Relaxed point defects in Rh2Ge3S3 (R-3)

Each is one defect in a periodic cell, named by the atoms that it adds and removes. Nearby atoms may have rearranged, and its site needn't be the most stable one. Unless it was free, the lattice is the bulk crystal's, which may come from another functional.

One Rh vacancy (Ge24Rh15S24, net moment 1 μB), relaxed in r2SCAN:
63
Lattice="5.8713 10.1694 0 5.8713 -10.1694 0 5.8713 3.3898 -9.6325" pbc="T T T"
Ge 10.595 -1.632 -9.534
Ge 10.883 1.888 -9.528
Ge 8.714 4.087 -8.688
Ge 10.853 10.562 -8.658
Ge 9.736 -4.662 -8.641
Rh 11.746 -3.36 -8.384
Rh 8.775 1.716 -8.393
Rh 11.743 6.775 -8.406
S 13.85 -2.092 -8.269
S 8.823 -0.714 -8.264
S 12.555 2.915 -8.292
S 6.606 1.465 -7.256
S 9.673 -6.484 -7.203
S 7.13 5.062 -7.226
S 10.48 5.123 -7.209
S 13.802 6.522 -7.222
S 10.952 8.642 -7.167
S 10.916 -2.867 -6.19
S 9.648 2.162 -6.199
S 8.82 10.882 -6.151
Rh 8.79 -1.67 -6.072
Rh 11.761 3.391 -6.066
Rh 5.866 3.403 -6.03
Rh 8.814 8.447 -6.034
Ge 7.922 -5.54 -5.782
Ge 6.709 -0.547 -5.745
Ge 8.89 6.084 -5.742
Ge 12.601 -1.83 -4.892
Ge 9.729 0.186 -4.903
Ge 12.932 1.64 -4.925
Ge 4.678 1.727 -4.749
Ge 7.881 3.213 -4.725
Ge 5.013 5.223 -4.738
Ge 8.721 -2.717 -3.916
Ge 10.92 3.956 -3.878
Ge 9.712 8.922 -3.864
Rh 8.805 -5.068 -3.585
Rh 5.846 0.008 -3.574
Rh 11.741 0.003 -3.595
Rh 8.831 5.061 -3.557
S 7.957 1.225 -3.42
S 2.95 2.679 -3.437
S 6.719 6.269 -3.434
S 7.081 -1.751 -2.484
S 6.675 -5.291 -2.402
S 3.824 -3.135 -2.381
S 10.464 -1.662 -2.432
S 10.95 1.912 -2.389
S 7.927 9.908 -2.398
S 5.033 0.524 -1.388
S 8.799 4.076 -1.366
S 3.828 5.516 -1.42
Rh 5.885 6.779 -1.254
Rh 5.883 -3.35 -1.196
Rh 8.817 1.639 -1.198
Rh 2.915 1.714 -1.239
Ge 8.767 -0.79 -1.012
Ge 6.704 -7.335 -0.934
Ge 2.018 -2.127 -0.944
Ge 3.85 3.559 -0.063
Ge 7.039 5.027 -0.09
Ge 8.081 -3.458 -0.017
Ge 6.722 1.524 -0.046
